Relaxed structures: MoTe2 on Mo0.25W0.75Te2

In the stack, the two sheets are strained by up to about 3% to share a cell.

The stack (Mo16Te50W9), relaxed in r2SCAN+rVV10:
75
Lattice="12.5248 0 0 -6.2624 10.8468 0 0 0 25.081" pbc="T T F"
Te 2.087 0 7.025
Te 8.35 0 7.03
Te -1.044 1.808 7.025
Te 5.219 1.807 7.025
Te 2.088 3.616 7.03
Te 8.35 3.616 7.025
Te -1.044 5.423 7.025
Te 5.218 5.424 7.025
Te -4.175 7.231 7.029
Te 2.088 7.231 7.025
Te -1.044 9.039 7.025
Te 5.219 9.039 7.025
Mo -0.001 0 8.796
W 6.256 0.001 8.798
W 3.134 1.805 8.798
W 9.395 1.813 8.797
W -0.007 3.616 8.799
Mo 6.263 3.616 8.797
W -3.127 5.417 8.798
W 3.134 5.429 8.799
Mo 0 7.231 8.799
W 6.257 7.229 8.797
W -3.127 9.045 8.797
W 3.133 9.033 8.798
Te 2.086 0.004 10.564
Te 5.219 1.811 10.573
Te 11.475 1.806 10.569
Te 2.084 3.617 10.569
Te 8.35 3.615 10.575
Te -1.045 5.424 10.575
Te 5.221 5.42 10.573
Te -4.17 7.231 10.564
Te 2.089 7.229 10.575
Te -1.041 9.044 10.572
Te 5.219 9.034 10.566
Te 2.086 10.845 10.569
Te 5.61 0.444 14.462
Te 8.983 1.286 14.461
Te -0.166 2.119 14.467
Te 3.203 2.95 14.463
Te 6.571 3.786 14.46
Te -2.58 4.62 14.46
Te 0.793 5.455 14.46
Te 4.16 6.291 14.462
Te 7.531 7.123 14.468
Te -1.619 7.953 14.463
Te 1.754 8.793 14.461
Te 5.126 9.631 14.471
Te -4.024 10.457 14.472
Mo 0.311 0.171 16.289
Mo 3.684 1.004 16.287
Mo 7.054 1.839 16.284
Mo 10.427 2.674 16.286
Mo 1.275 3.508 16.286
Mo 4.646 4.342 16.285
Mo 8.017 5.175 16.285
Mo -1.135 6.009 16.286
Mo 2.236 6.846 16.286
Mo 5.607 7.68 16.288
Mo -3.544 8.512 16.288
Mo -0.172 9.347 16.286
Mo 3.199 10.184 16.286
Te 5.609 0.448 18.107
Te 8.981 1.283 18.107
Te -0.172 2.117 18.107
Te 3.201 2.951 18.107
Te 6.572 3.786 18.107
Te -2.58 4.62 18.107
Te 0.792 5.455 18.107
Te 4.164 6.289 18.107
Te 7.536 7.123 18.107
Te -1.617 7.957 18.107
Te 1.755 8.792 18.107
Te 5.127 9.626 18.107
Te -4.025 10.461 18.108
